Relaxed crystal structures

B2O3 (C2), relaxed in r2SCAN:
{"group": "C2", "cell": {"a": 3.717, "b": 12.687, "c": 10.856, "beta": 102.45}, "sites": [["B", "4c", 0.9159, 0.9557, 0.1063], ["B", "4c", 0.9804, 0.1204, 0.2353], ["B", "4c", 0.0289, 0.2588, 0.3864], ["B", "4c", 0.2146, 0.2877, 0.1927], ["O", "2a", 0, -0.0023, 0], ["O", "2b", 0, 0.2973, 0.5], ["O", "4c", 0.8896, 0.0184, 0.2058], ["O", "4c", 0.8444, 0.85, 0.1101], ["O", "4c", 0.1701, 0.3242, 0.3074], ["O", "4c", 0.911, 0.1593, 0.3467], ["O", "4c", 0.1381, 0.1843, 0.1595]]}

B2O3 (Cc), relaxed in r2SCAN:
{"group": "Cc", "cell": {"a": 4.44, "b": 12.441, "c": 8.516, "beta": 94.3}, "sites": [["B", "4a", 0.9018, 0.86, 0.1018], ["B", "4a", 0.5445, 0.983, 0.2286], ["B", "4a", 0.1976, 0.0751, 0.38], ["B", "4a", 0.4762, 0.1719, 0.1994], ["O", "4a", 0.0017, 0.932, -0.0046], ["O", "4a", 0.6712, 0.888, 0.191], ["O", "4a", 0.0308, 0.7608, 0.1141], ["O", "4a", 0.2747, 0.1709, 0.3144], ["O", "4a", 0.3169, 0.9802, 0.3299], ["O", "4a", 0.6327, 0.0795, 0.1684]]}

MgB2O4 (P21/c), relaxed in r2SCAN:
{"group": "P2_1/c", "cell": {"a": 3.124, "b": 10.221, "c": 4.347, "beta": 110.75}, "sites": [["Mg", "2a", 0, 0, 0], ["B", "4e", 0.2307, 0.1892, 0.5902], ["O", "4e", 0.3688, 0.0775, 0.7435], ["O", "4e", 0.1476, 0.1993, 0.2498]]}

B2O3 (Cc), relaxed in r2SCAN:
{"group": "Cc", "cell": {"a": 6.018, "b": 6.267, "c": 8.526, "beta": 133.82}, "sites": [["B", "4a", 0.1874, 0.843, 0.1667], ["B", "4a", 0.6849, 0.0171, 0.3359], ["O", "4a", -0.0081, 0.9973, 0.0197], ["O", "4a", 0.0614, 0.6717, 0.1827], ["O", "4a", 0.5002, 0.8614, 0.3078]]}
